Relaxed point defects in TaON (P21/c)

Each is one defect in a periodic cell, named by the atoms that it adds and removes. Nearby atoms may have rearranged, and its site needn't be the most stable one. Unless it was free, the lattice is the bulk crystal's, which may come from another functional.

One interstitial O atom (N32O33Ta32, charge +2), loosely relaxed in r2SCAN:
97
Lattice="-1.7299 0 10.2272 9.0779 0 5.1073 -0.8649 10.0696 5.1136" pbc="T T T"
Ta 0.814 0.221 1.449
N -0.166 3.719 2.619
O 1.628 0.851 3.328
Ta 0.373 2.261 3.993
O 2.085 3.359 4.316
N 3.875 1.194 5.008
N -0.58 3.771 5.185
N 4.398 3.765 5.216
N -0.602 8.837 5.233
O 1.196 1.612 5.884
O 6.178 1.599 5.92
O 1.195 6.658 5.906
Ta 2.91 2.698 6.21
Ta 7.831 2.692 6.204
Ta 2.917 7.753 6.217
Ta -0.051 5.219 6.547
Ta -0.04 0.182 6.553
Ta 4.899 0.178 6.567
Ta 4.891 5.201 6.589
O 1.65 4.128 6.865
O 1.656 9.182 6.867
O 6.543 4.043 6.956
N 8.381 1.263 7.542
N 3.43 1.244 7.561
N 3.425 6.294 7.563
N -1.016 3.679 7.735
N 3.935 3.704 7.773
N -1.002 8.767 7.774
N 3.958 8.758 7.767
O 0.783 0.843 8.436
O 0.755 5.871 8.438
O 5.729 0.819 8.462
O 5.73 5.879 8.454
Ta 2.47 4.772 8.763
Ta 7.429 4.779 8.773
Ta 2.493 9.831 8.76
Ta -0.447 2.227 9.075
Ta 4.472 2.251 9.119
Ta -0.425 7.343 9.063
Ta 4.469 7.301 9.118
O 1.206 3.369 9.43
O 1.224 8.389 9.387
O 6.192 8.397 9.444
O 6.183 3.345 9.451
N 2.985 1.197 10.12
N 7.987 1.173 10.1
N 2.98 6.234 10.109
N 7.961 6.228 10.143
O -1.378 3.805 10.272
N 3.512 3.772 10.318
N -1.463 8.767 10.342
N 3.507 8.804 10.323
O 0.331 1.637 10.993
O 5.308 1.589 11.004
O 0.332 6.646 10.988
O 5.3 6.634 10.99
Ta 2.044 2.718 11.324
Ta 7.035 2.67 11.286
Ta 2.034 7.73 11.325
Ta 7.004 7.748 11.319
Ta 4.008 5.246 11.644
Ta 4.022 0.21 11.675
Ta -0.904 5.244 11.824
O 0.77 4.128 12.02
O 5.723 4.083 11.97
O 5.745 9.14 12.014
O 0.787 9.156 11.987
N 7.547 1.236 12.655
N 2.559 1.271 12.673
N 2.551 6.287 12.676
N 7.539 6.298 12.681
N 3.094 3.724 12.884
N 3.093 8.736 12.883
N -1.879 8.797 12.92
O 4.89 5.909 13.49
O 4.853 0.824 13.568
O -0.101 5.882 13.587
Ta 6.53 4.742 13.682
Ta 1.631 4.768 13.904
Ta 1.629 9.801 13.885
Ta 6.568 9.795 13.882
Ta 3.618 2.266 14.226
Ta 3.607 7.299 14.229
Ta -1.374 7.333 14.284
O 5.371 3.252 14.515
O 0.359 8.399 14.553
O 5.34 8.362 14.597
N 7.135 1.251 15.22
N 2.156 6.233 15.241
N 7.167 6.263 15.331
N 2.679 8.805 15.44
N 6.257 5.387 15.62
O 4.479 6.595 16.121
Ta 6.124 7.845 16.544
O 4.871 9.175 17.14
N 6.679 6.356 17.871
Ta 5.705 9.853 19.024

One interstitial O atom (N32O33Ta32, charge +4), loosely relaxed in r2SCAN:
97
Lattice="-1.7299 0 10.2272 9.0779 0 5.1073 -0.8649 10.0696 5.1136" pbc="T T T"
Ta 0.843 0.221 1.461
N -0.134 3.704 2.644
O 1.65 0.837 3.346
Ta 0.41 2.251 4.015
O 2.117 3.346 4.341
N 3.899 1.2 5.023
N -0.562 3.773 5.188
N 4.434 3.769 5.232
N -0.587 8.847 5.244
O 1.213 1.604 5.907
O 6.203 1.625 5.938
O 1.202 6.667 5.911
Ta 2.928 2.701 6.225
Ta 7.873 2.685 6.23
Ta 2.93 7.754 6.228
Ta -0.023 5.225 6.541
Ta -0.02 0.18 6.579
Ta 4.92 0.187 6.575
Ta 4.911 5.216 6.601
O 1.66 4.127 6.88
O 6.635 4.135 6.891
O 1.671 9.179 6.887
N 3.441 1.243 7.574
N 8.406 1.258 7.562
N 3.435 6.301 7.583
N -1.008 3.659 7.728
N 3.965 3.714 7.768
N -0.993 8.76 7.77
N 3.984 8.766 7.776
O 0.765 5.888 8.424
O 0.796 0.847 8.458
O 5.748 0.819 8.459
O 5.758 5.889 8.456
Ta 2.485 4.783 8.762
Ta 7.44 4.775 8.765
Ta 2.525 9.845 8.769
Ta -0.357 7.394 9.044
Ta -0.41 2.235 9.105
Ta 4.491 2.259 9.111
Ta 4.479 7.307 9.127
O 6.222 3.335 9.402
O 1.238 8.404 9.416
O 1.208 3.397 9.456
O 6.199 8.414 9.458
N 2.997 1.212 10.128
N 8.013 1.156 10.11
N 2.953 6.249 10.123
N 7.98 6.241 10.119
N 3.534 3.786 10.304
O -1.399 3.883 10.311
N 3.514 8.802 10.34
N -1.473 8.761 10.364
O 0.356 1.642 11.008
O 5.326 1.591 10.988
O 0.208 6.602 10.964
O 5.301 6.625 10.985
Ta 7.076 2.616 11.246
Ta 2.094 2.694 11.317
Ta 2.039 7.742 11.342
Ta 7.005 7.751 11.31
Ta 3.986 5.262 11.639
Ta 4.022 0.224 11.684
O 5.725 4.051 11.91
Ta -0.781 5.148 11.889
O 0.774 9.125 12.013
O 5.759 9.137 12.017
O 0.81 4.084 12.074
N 7.572 1.242 12.675
N 2.569 1.273 12.693
N 2.519 6.29 12.682
N 7.518 6.258 12.681
N 3.131 3.722 12.883
N 3.099 8.737 12.879
N -1.897 8.805 12.949
O 4.87 5.889 13.485
O 4.877 0.878 13.586
Ta 6.491 4.608 13.557
O -0.083 5.844 13.627
Ta 1.676 4.759 13.944
Ta 1.638 9.805 13.896
Ta 6.577 9.8 13.879
Ta 3.623 2.274 14.245
Ta 3.606 7.311 14.229
Ta -1.358 7.34 14.273
O 5.39 3.319 14.541
O 0.363 8.391 14.562
O 5.329 8.391 14.608
N 7.013 6.398 14.989
N 7.16 1.283 15.242
N 2.166 6.235 15.259
N 2.677 8.824 15.44
N 6.243 5.734 15.566
O 4.413 6.726 16.173
Ta 6.062 7.925 16.575
O 4.872 9.246 17.178
N 6.75 6.344 17.748
Ta 5.715 9.883 19.059

One interstitial O atom (N32O33Ta32, charge -1, atomic moments summing to 0.9 μB), loosely relaxed in r2SCAN:
97
Lattice="-1.7299 0 10.2272 9.0779 0 5.1073 -0.8649 10.0696 5.1136" pbc="T T T"
Ta 0.943 0.162 1.409
N -0.168 3.742 2.642
O 1.659 0.843 3.306
Ta 0.372 2.282 3.968
O 2.093 3.356 4.293
N 3.856 1.238 5.034
N -0.586 3.801 5.193
N 4.373 3.811 5.21
N -0.571 8.797 5.199
O 1.193 6.637 5.809
O 1.18 1.656 5.884
O 6.163 1.651 5.891
Ta 2.849 7.812 6.134
Ta 2.894 2.748 6.216
Ta 7.886 2.725 6.209
Ta -0.081 5.267 6.531
Ta -0.08 0.243 6.55
Ta 4.88 0.242 6.582
Ta 4.891 5.279 6.552
O 1.635 4.177 6.862
O 6.61 4.156 6.865
O 1.375 8.684 7.354
N 8.443 1.276 7.53
N 3.415 6.359 7.542
N 3.39 1.302 7.585
N -1.034 3.77 7.755
N 3.939 3.769 7.763
N -1.071 8.8 7.764
N 3.911 8.817 7.758
O 5.724 0.905 8.432
O 0.754 5.943 8.437
O 5.719 5.922 8.433
O 0.722 0.887 8.481
Ta 2.463 4.841 8.756
Ta 7.431 4.801 8.75
Ta 2.485 9.824 8.825
Ta -0.517 2.332 9.124
Ta 4.45 2.31 9.114
Ta 4.456 7.339 9.097
Ta -0.507 7.352 9.107
O 1.21 3.415 9.409
O 6.171 3.406 9.427
O 6.173 8.444 9.42
O 1.16 8.481 9.593
N 3 1.274 10.127
N 7.96 1.251 10.091
N 2.974 6.295 10.111
N 7.936 6.25 10.093
N -1.491 3.831 10.307
N 3.507 3.84 10.314
N 3.518 8.841 10.346
N -1.475 8.87 10.319
O 5.291 1.653 11
O 0.299 6.705 11.037
O 5.285 6.69 10.987
O 0.225 1.868 11.065
Ta 2.027 2.761 11.331
Ta 7.003 2.752 11.31
Ta 7.001 7.795 11.311
Ta 2.015 7.811 11.371
Ta 4.008 0.237 11.672
Ta -0.937 5.263 11.655
Ta 4.025 5.282 11.66
O 0.806 4.228 11.965
O 5.741 4.176 11.972
O 5.727 9.206 11.979
O 0.774 9.266 12.005
N 7.531 6.341 12.644
N 2.537 1.308 12.698
N 7.518 1.307 12.656
N 2.549 6.333 12.676
N 3.085 3.76 12.879
N -1.898 8.791 12.867
N 3.058 8.814 12.899
O 4.861 5.924 13.545
O 4.858 0.882 13.555
O -0.169 5.798 13.557
Ta 1.595 4.814 13.877
Ta 6.561 4.831 13.858
Ta 6.571 9.871 13.855
Ta 1.523 9.846 13.95
Ta 3.6 2.304 14.233
Ta -1.375 7.298 14.175
Ta 3.591 7.351 14.222
O 0.441 8.17 14.282
O 5.319 3.385 14.526
O 5.316 8.434 14.529
N 7.133 1.193 15.22
N 2.126 6.261 15.226
N 7.102 6.292 15.195
N 2.683 8.835 15.428
O 0.293 9.733 16.019
O 4.432 6.683 16.105
Ta 6.13 7.8 16.415
O 4.87 9.208 17.093
N 6.65 6.325 17.751
Ta 5.714 9.849 18.986

One interstitial O atom (N32O33Ta32, charge +1, atomic moments summing to 0.8 μB), loosely relaxed in r2SCAN:
97
Lattice="-1.7299 0 10.2272 9.0779 0 5.1073 -0.8649 10.0696 5.1136" pbc="T T T"
Ta 0.81 0.214 1.444
N -0.176 3.719 2.63
O 1.628 0.853 3.326
Ta 0.368 2.263 3.993
O 2.08 3.361 4.315
N 3.873 1.196 5.003
N -0.584 3.772 5.199
N 4.395 3.773 5.212
N -0.595 8.825 5.228
O 1.197 1.613 5.881
O 6.183 1.605 5.909
O 1.193 6.656 5.901
Ta 2.911 2.708 6.207
Ta 7.852 2.725 6.194
Ta 2.911 7.751 6.213
Ta -0.047 0.184 6.546
Ta 4.909 0.19 6.56
Ta -0.057 5.226 6.554
Ta 4.891 5.222 6.584
O 1.646 4.129 6.867
O 1.654 9.175 6.869
O 6.522 4.037 6.968
N 8.385 1.272 7.533
N 3.437 1.252 7.554
N 3.419 6.296 7.565
N -1.02 3.694 7.758
N 3.931 3.711 7.774
N -1 8.764 7.78
N 3.958 8.756 7.765
O 0.789 0.835 8.427
O 0.76 5.874 8.446
O 5.735 0.83 8.456
O 5.724 5.877 8.465
Ta 2.471 4.775 8.766
Ta 7.431 4.781 8.774
Ta 2.488 9.825 8.759
Ta -0.446 2.218 9.074
Ta 4.476 2.258 9.116
Ta -0.447 7.327 9.099
Ta 4.471 7.303 9.118
O 1.228 3.351 9.419
O 1.22 8.387 9.391
O 6.192 8.395 9.437
O 6.181 3.353 9.462
N 2.996 1.202 10.113
N 7.981 1.184 10.099
N 2.988 6.235 10.115
N 7.962 6.229 10.136
O -1.299 3.7 10.29
N 3.518 3.778 10.324
N -1.461 8.779 10.337
N 3.512 8.81 10.321
O 0.349 1.605 10.985
O 5.305 1.602 11.008
O 5.3 6.644 11.003
O 0.337 6.665 11
Ta 2.043 2.718 11.322
Ta 7.026 2.692 11.306
Ta 2.041 7.733 11.327
Ta 7.013 7.746 11.324
Ta 4.028 0.208 11.672
Ta 4.022 5.242 11.656
Ta -0.93 5.23 11.76
O 0.767 4.122 12.003
O 5.734 4.107 11.985
O 0.794 9.162 11.98
O 5.753 9.151 12.006
N 7.549 1.243 12.654
N 2.561 1.267 12.67
N 2.558 6.289 12.679
N 7.545 6.305 12.678
N 3.094 3.723 12.884
N 3.099 8.741 12.884
N -1.879 8.789 12.906
O 4.888 5.905 13.524
O 4.852 0.817 13.565
O -0.116 5.874 13.565
Ta 6.54 4.762 13.755
Ta 1.618 4.774 13.892
Ta 1.63 9.806 13.877
Ta 6.576 9.803 13.878
Ta 3.618 2.264 14.224
Ta 3.603 7.302 14.242
Ta -1.371 7.324 14.265
O 5.38 3.236 14.506
O 0.361 8.397 14.542
O 5.334 8.374 14.578
N 7.134 1.227 15.217
N 2.129 6.229 15.233
N 7.15 6.216 15.283
N 2.663 8.814 15.437
N 6.263 5.285 15.715
O 4.393 6.696 16.168
Ta 6.118 7.822 16.509
O 4.887 9.189 17.121
N 6.669 6.355 17.857
Ta 5.709 9.839 19.014

One interstitial O atom (N32O33Ta32, charge +3, atomic moments summing to 0.8 μB), loosely relaxed in r2SCAN:
97
Lattice="-1.7299 0 10.2272 9.0779 0 5.1073 -0.8649 10.0696 5.1136" pbc="T T T"
Ta 0.823 0.213 1.454
N -0.149 3.715 2.629
O 1.633 0.84 3.336
Ta 0.388 2.254 4.003
O 2.096 3.35 4.328
N 3.879 1.191 5.013
N -0.573 3.771 5.187
N 4.412 3.762 5.222
N -0.601 8.832 5.24
O 1.2 1.606 5.893
O 6.185 1.605 5.922
O 1.195 6.655 5.907
Ta 2.916 2.698 6.215
Ta 7.848 2.676 6.214
Ta 2.919 7.749 6.22
Ta -0.036 0.184 6.564
Ta 4.903 0.178 6.568
Ta -0.046 5.222 6.551
Ta 4.893 5.206 6.591
O 1.648 4.123 6.874
O 6.588 4.081 6.92
O 1.659 9.178 6.874
N 8.391 1.258 7.55
N 3.431 1.241 7.565
N 3.426 6.292 7.57
N -1.017 3.669 7.735
N 3.946 3.705 7.769
N -0.998 8.759 7.777
N 3.965 8.756 7.769
O 0.784 0.843 8.446
O 0.754 5.876 8.435
O 5.747 5.884 8.446
O 5.735 0.817 8.458
Ta 2.473 4.773 8.761
Ta 7.432 4.772 8.772
Ta 2.5 9.829 8.762
Ta -0.437 2.225 9.091
Ta 4.476 2.25 9.113
Ta 4.47 7.299 9.119
Ta -0.411 7.358 9.064
O 6.198 3.341 9.425
O 1.199 3.379 9.444
O 1.222 8.386 9.398
O 6.189 8.4 9.449
N 2.987 1.201 10.121
N 7.995 1.167 10.102
N 2.963 6.238 10.111
N 7.962 6.23 10.135
O -1.406 3.828 10.29
N 3.516 3.774 10.309
N 3.506 8.798 10.328
N -1.469 8.767 10.351
O 0.334 1.639 11.001
O 5.313 1.588 10.993
O 0.279 6.623 10.986
O 5.297 6.624 10.984
Ta 7.049 2.643 11.267
Ta 2.062 2.702 11.319
Ta 2.034 7.736 11.33
Ta 7.002 7.744 11.32
Ta 3.991 5.25 11.636
Ta 4.019 0.212 11.677
Ta -0.845 5.198 11.848
O 5.718 4.067 11.94
O 0.78 4.107 12.045
O 0.776 9.14 11.996
O 5.749 9.136 12.014
N 7.553 1.238 12.663
N 2.557 1.265 12.679
N 2.532 6.285 12.675
N 7.521 6.281 12.698
N 3.105 3.718 12.879
N 3.092 8.736 12.879
N -1.891 8.8 12.935
O 4.876 5.899 13.479
O 4.857 0.84 13.572
Ta 6.501 4.667 13.626
O -0.09 5.858 13.601
Ta 1.65 4.76 13.92
Ta 1.628 9.8 13.887
Ta 6.569 9.793 13.88
Ta 3.611 2.26 14.23
Ta 3.601 7.303 14.224
Ta -1.369 7.329 14.282
O 5.374 3.265 14.513
O 0.356 8.391 14.555
O 5.337 8.367 14.598
N 7.142 1.254 15.229
N 2.156 6.23 15.246
N 7.078 6.299 15.25
N 2.672 8.81 15.438
N 6.157 5.533 15.556
O 4.436 6.661 16.138
Ta 6.104 7.883 16.556
O 4.867 9.202 17.151
N 6.729 6.351 17.814
Ta 5.702 9.858 19.039

One interstitial O atom (N64O65Ta64, charge -2), relaxed in r2SCAN:
193
Lattice="-8.213 0 -10.2209 9.9429 -10.0696 -0.0063 -9.9429 -10.0696 0.0063" pbc="T T T"
N -7.971 -16.313 -10.107
N -12.885 -11.309 -10.106
N -7.953 -11.293 -10.098
N -2.978 -11.299 -10.086
N -7.941 -6.28 -10.107
N -2.976 -6.271 -10.099
N -12.91 -6.237 -10.099
N -7.91 -1.304 -10.115
O -15.251 -10.41 -9.733
O -6.161 -3.452 -9.514
O -11.14 -13.462 -9.416
O -1.195 -13.459 -9.425
O -6.182 -13.441 -9.407
O -11.132 -8.425 -9.414
O -6.172 -8.434 -9.415
O -1.181 -8.435 -9.425
O -6.251 -18.282 -9.348
Ta -14.515 -12.271 -9.187
Ta -9.39 -17.435 -9.089
Ta -9.439 -12.357 -9.104
Ta -4.46 -12.354 -9.086
Ta -14.4 -7.318 -9.085
Ta -9.433 -7.325 -9.103
Ta -4.457 -7.321 -9.099
Ta -9.414 -2.279 -9.103
Ta -7.148 -20.042 -8.802
Ta -7.429 -14.876 -8.754
Ta -2.458 -14.868 -8.753
Ta -12.43 -9.841 -8.76
Ta -7.433 -9.84 -8.753
Ta -7.429 -4.81 -8.775
Ta -2.469 -4.79 -8.754
Ta -2.457 -9.836 -8.748
O -10.673 -15.998 -8.435
O -5.685 -15.9 -8.438
O -10.693 -10.932 -8.439
O -5.723 -10.94 -8.417
O -0.756 -10.939 -8.446
O -10.682 -5.896 -8.437
O -5.717 -5.908 -8.438
O -5.972 -1.436 -7.917
N -8.908 -13.813 -7.759
N -8.907 -8.775 -7.757
N 1.112 -8.809 -7.783
N -8.886 -3.738 -7.77
N -3.941 -3.716 -7.764
N -3.933 -13.802 -7.74
N -13.903 -8.777 -7.735
N -3.945 -8.777 -7.745
N -13.38 -11.328 -7.555
N 1.519 -11.344 -7.551
N -8.364 -16.396 -7.55
N -3.408 -16.382 -7.542
N -8.389 -11.356 -7.546
N -3.416 -11.344 -7.53
N -8.383 -6.315 -7.549
N -3.412 -6.318 -7.544
O -1.626 -14.217 -6.866
O -11.582 -9.188 -6.865
O -6.611 -9.19 -6.856
O -1.626 -9.174 -6.88
O 3.396 -9.245 -6.906
O -1.629 -4.163 -6.875
O -6.591 -4.141 -6.869
O -6.613 -14.225 -6.84
Ta -9.857 -15.348 -6.561
Ta -9.87 -10.289 -6.556
Ta 0.093 -10.277 -6.574
Ta -4.884 -5.233 -6.553
Ta -4.892 -15.321 -6.539
Ta -14.828 -10.374 -6.493
Ta -4.898 -10.293 -6.53
Ta -9.854 -5.242 -6.55
Ta -2.9 -17.849 -6.201
Ta -7.871 -12.809 -6.194
Ta -2.893 -12.801 -6.186
Ta 2.116 -12.777 -6.213
Ta -7.861 -7.761 -6.201
Ta -2.901 -7.776 -6.192
Ta 2.104 -7.815 -6.245
Ta -2.898 -2.75 -6.224
O -6.129 -16.774 -5.91
O -11.129 -11.711 -5.894
O -6.16 -11.708 -5.865
O -1.184 -11.7 -5.881
O -11.12 -6.667 -5.883
O -6.149 -6.663 -5.881
O -1.186 -6.677 -5.884
O 3.73 -11.632 -5.623
N -4.357 -18.925 -5.181
N -9.346 -13.883 -5.213
N -4.38 -13.864 -5.186
N 0.627 -13.846 -5.225
N -9.347 -8.828 -5.211
N -4.384 -8.837 -5.187
N 0.616 -8.833 -5.22
N -4.372 -3.796 -5.19
N -3.843 -16.33 -4.988
N -8.827 -11.288 -5
N -3.857 -11.298 -4.974
N 1.116 -11.285 -4.988
N -3.848 -6.26 -4.99
N 1.133 -6.285 -5.018
N -8.819 -6.245 -4.991
N -3.828 -1.25 -4.966
O -2.059 -18.49 -4.313
O -2.063 -13.462 -4.313
O 2.915 -13.477 -4.287
O -7.056 -13.446 -4.28
O 2.931 -8.465 -4.341
O -7.055 -8.394 -4.311
O -2.073 -8.434 -4.312
O -2.061 -3.398 -4.325
Ta -5.309 -17.415 -3.998
Ta -10.298 -12.361 -4.004
Ta -5.346 -12.338 -3.954
Ta -0.354 -12.347 -4
Ta -10.298 -7.312 -3.99
Ta -5.33 -7.323 -3.979
Ta -0.354 -7.343 -4.011
Ta -5.319 -2.281 -3.934
Ta -8.307 -9.825 -3.657
Ta 1.651 -4.841 -3.671
Ta -3.336 -14.869 -3.638
Ta 1.649 -14.864 -3.649
Ta -3.357 -9.848 -3.615
Ta 1.653 -9.847 -3.645
Ta 6.63 -9.837 -3.637
Ta -3.323 -4.811 -3.645
O -6.572 -16.003 -3.36
O -1.619 -15.972 -3.33
O -11.549 -10.947 -3.328
O -6.58 -10.866 -3.35
O -1.623 -10.947 -3.317
O -6.587 -5.906 -3.312
O -1.614 -5.916 -3.336
O 3.347 -10.959 -3.232
N 0.166 -13.809 -2.656
N -9.786 -8.769 -2.651
N 0.17 -8.798 -2.659
N 0.163 -3.761 -2.677
N -4.823 -13.823 -2.64
N -4.826 -8.778 -2.621
N 5.145 -8.786 -2.634
N -4.795 -3.755 -2.618
N -9.241 -11.359 -2.45
N 0.683 -6.349 -2.458
N -4.274 -16.399 -2.434
N 0.681 -16.377 -2.438
N 0.69 -11.358 -2.432
N 5.678 -11.352 -2.411
N -4.31 -11.342 -2.417
N -4.279 -6.317 -2.434
O -2.51 -14.229 -1.755
O -7.497 -9.151 -1.765
O -2.5 -9.195 -1.753
O 7.457 -9.202 -1.757
O 2.411 -4.321 -1.776
O -2.491 -4.159 -1.76
O 2.471 -14.22 -1.744
O 2.473 -9.188 -1.75
Ta -5.759 -15.335 -1.431
Ta -0.802 -15.318 -1.44
Ta -10.7 -10.3 -1.424
Ta -0.792 -10.303 -1.437
Ta 4.188 -10.295 -1.413
Ta -5.751 -5.255 -1.423
Ta -0.785 -5.275 -1.444
Ta -5.882 -10.286 -1.349
Ta 1.222 -2.792 -1.156
Ta 1.199 -17.813 -1.075
Ta -3.789 -12.796 -1.081
Ta 1.211 -12.809 -1.086
Ta 6.194 -12.818 -1.076
O -6.893 -12.042 -1.098
Ta -3.756 -7.778 -1.089
Ta 1.213 -7.781 -1.093
Ta 6.194 -7.775 -1.085
O -2.03 -16.77 -0.78
O -2.04 -11.721 -0.775
O -7.009 -6.663 -0.77
O -2.039 -6.673 -0.767
O 2.94 -6.71 -0.771
O -2.034 -1.635 -0.765
O 2.92 -11.699 -0.737
N -0.199 -18.966 -0.093
N -5.236 -13.893 -0.08
N -0.264 -13.864 -0.095
N 4.698 -13.86 -0.079
N -5.202 -8.781 -0.08
N -0.266 -8.843 -0.095
N 4.714 -8.838 -0.076
N -0.282 -3.838 -0.101

One interstitial O atom (N64O65Ta64), relaxed in r2SCAN:
193
Lattice="-8.213 0 -10.2209 9.9429 -10.0696 -0.0063 -9.9429 -10.0696 0.0063" pbc="T T T"
N -12.773 -11.367 -10.171
N -7.966 -16.313 -10.112
N -7.939 -11.294 -10.112
N -2.977 -11.302 -10.119
N -12.926 -6.291 -10.097
N -7.967 -6.266 -10.117
N -2.98 -6.273 -10.115
N -7.946 -1.228 -10.112
O -14.435 -9.792 -9.83
O -11.163 -8.42 -9.451
O -11.119 -13.489 -9.442
O -6.174 -13.453 -9.431
O -1.198 -13.459 -9.44
O -6.174 -8.426 -9.434
O -1.201 -8.427 -9.435
O -6.158 -3.412 -9.447
O -6.287 -18.36 -9.339
Ta -14.384 -12.337 -9.15
Ta -9.431 -17.394 -9.113
Ta -9.436 -12.355 -9.123
Ta -4.459 -12.356 -9.115
Ta -9.439 -7.339 -9.115
Ta -4.46 -7.324 -9.116
Ta -9.427 -2.285 -9.114
Ta -4.499 -17.319 -9.04
Ta -7.453 -14.856 -8.763
Ta -2.452 -14.872 -8.768
Ta -7.432 -9.84 -8.767
Ta -2.46 -9.842 -8.77
Ta 2.506 -9.841 -8.753
Ta -7.428 -4.805 -8.773
Ta -2.457 -4.807 -8.777
Ta -12.432 -9.875 -8.748
O -10.699 -10.94 -8.45
O -0.75 -10.941 -8.455
O -10.688 -5.908 -8.459
O -10.692 -15.985 -8.441
O -5.726 -15.914 -8.424
O -5.717 -10.941 -8.446
O -5.722 -5.912 -8.447
O -5.809 -0.961 -8.371
N -8.922 -13.804 -7.766
N -3.935 -13.803 -7.766
N -8.917 -8.78 -7.766
N -3.941 -8.775 -7.766
N 1.022 -8.779 -7.765
N -8.905 -3.745 -7.77
N -3.941 -3.725 -7.791
N -13.896 -8.73 -7.706
N -8.385 -16.386 -7.556
N -8.391 -11.351 -7.56
N -3.411 -11.351 -7.565
N 1.538 -11.356 -7.554
N -13.384 -11.342 -7.57
N -8.386 -6.326 -7.559
N -3.417 -6.314 -7.558
N -3.415 -16.353 -7.537
O -6.614 -14.208 -6.867
O -1.624 -14.224 -6.889
O -11.589 -9.201 -6.885
O -6.607 -9.189 -6.879
O -1.64 -9.193 -6.877
O 3.323 -9.201 -6.857
O -6.604 -4.155 -6.882
O -1.641 -4.157 -6.883
Ta -9.868 -15.328 -6.557
Ta -9.869 -10.291 -6.561
Ta -4.891 -10.291 -6.563
Ta 0.073 -10.292 -6.558
Ta -9.857 -5.261 -6.56
Ta -4.895 -5.254 -6.565
Ta -4.901 -15.307 -6.536
Ta -14.855 -10.296 -6.545
Ta -2.897 -17.842 -6.195
Ta -7.874 -12.801 -6.206
Ta -2.883 -12.805 -6.22
Ta 2.077 -12.811 -6.214
Ta -7.863 -7.774 -6.21
Ta -2.895 -7.772 -6.214
Ta 2.073 -7.772 -6.212
Ta -2.899 -2.738 -6.224
O -6.152 -16.742 -5.894
O -11.128 -11.708 -5.896
O -6.156 -11.7 -5.886
O -1.177 -11.714 -5.898
O -11.117 -6.675 -5.894
O -6.152 -6.671 -5.885
O -1.183 -6.673 -5.896
O -6.163 -1.642 -5.858
N -4.379 -18.913 -5.192
N -9.347 -13.872 -5.21
N -4.365 -13.862 -5.211
N 0.604 -13.877 -5.216
N -9.345 -8.837 -5.21
N -4.374 -8.837 -5.207
N 0.597 -8.838 -5.211
N -4.368 -3.8 -5.222
N -3.85 -16.328 -4.995
N -8.821 -11.288 -5
N -3.836 -11.293 -5.023
N 1.126 -11.297 -5.002
N -8.811 -6.263 -4.997
N -3.851 -6.258 -5.001
N 1.125 -6.26 -5.009
N -3.847 -1.227 -5.009
O -2.061 -18.501 -4.326
O -7.038 -13.459 -4.319
O -2.061 -13.464 -4.326
O 2.911 -13.473 -4.322
O -7.029 -8.435 -4.324
O -2.066 -8.419 -4.324
O 2.903 -8.423 -4.32
O -2.066 -3.386 -4.332
Ta -5.325 -17.4 -3.997
Ta -10.295 -12.355 -4.002
Ta -5.312 -12.373 -4.018
Ta -0.347 -12.364 -4.007
Ta -10.291 -7.326 -3.998
Ta -5.318 -7.33 -4.002
Ta -0.35 -7.325 -4.007
Ta -5.325 -2.291 -4
Ta -3.319 -14.881 -3.652
Ta 1.653 -14.882 -3.655
Ta -3.315 -9.85 -3.665
Ta 1.648 -9.842 -3.657
Ta 6.616 -9.844 -3.658
Ta -3.319 -4.799 -3.665
Ta 1.651 -4.809 -3.662
Ta -8.306 -9.831 -3.649
O -1.599 -10.938 -3.352
O -6.582 -15.983 -3.341
O -1.607 -15.988 -3.342
O -6.584 -10.954 -3.321
O -11.553 -10.945 -3.334
O 3.361 -10.945 -3.334
O -6.576 -5.924 -3.318
O -1.605 -5.897 -3.35
N -4.813 -13.83 -2.665
N 0.178 -13.82 -2.66
N 0.17 -8.781 -2.658
N 5.136 -8.784 -2.653
N -4.8 -3.754 -2.656
N 0.168 -3.745 -2.663
N -9.776 -8.781 -2.648
N -4.791 -8.783 -2.638
N -4.252 -11.381 -2.493
N 5.667 -11.362 -2.453
N 0.695 -6.325 -2.453
N -4.276 -16.399 -2.443
N 0.7 -16.398 -2.443
N -9.242 -11.358 -2.442
N 0.7 -11.361 -2.45
N -4.254 -6.325 -2.44
O -2.482 -14.254 -1.78
O 2.48 -14.236 -1.764
O -7.456 -9.167 -1.772
O -2.491 -9.201 -1.772
O 2.47 -9.199 -1.764
O 7.443 -9.201 -1.773
O -2.494 -4.161 -1.77
O 2.456 -4.199 -1.775
Ta -0.783 -15.332 -1.451
Ta -5.76 -10.34 -1.514
Ta -0.775 -10.303 -1.452
Ta -0.774 -5.249 -1.46
Ta -5.759 -15.335 -1.446
Ta -10.725 -10.296 -1.441
Ta 4.187 -10.296 -1.449
Ta -5.751 -5.268 -1.438
Ta 1.213 -17.839 -1.079
Ta -3.74 -12.826 -1.117
Ta 1.22 -12.814 -1.102
Ta 6.187 -12.814 -1.106
Ta -3.714 -7.76 -1.113
Ta 1.212 -7.777 -1.1
Ta 6.186 -7.782 -1.101
Ta 1.219 -2.754 -1.105
O -2.043 -16.754 -0.783
O -6.985 -11.82 -0.831
O -2.003 -11.739 -0.811
O 2.931 -11.716 -0.783
O -2.042 -6.696 -0.826
O 2.925 -6.684 -0.783
O -2.043 -1.644 -0.784
O -7.021 -6.663 -0.739
N -0.274 -18.915 -0.102
N -5.223 -13.891 -0.103
N -0.262 -13.865 -0.106
N 4.71 -13.887 -0.103
N -0.269 -8.843 -0.101
N 4.703 -8.845 -0.099
N -0.266 -3.807 -0.101
N -5.286 -8.803 -0.012
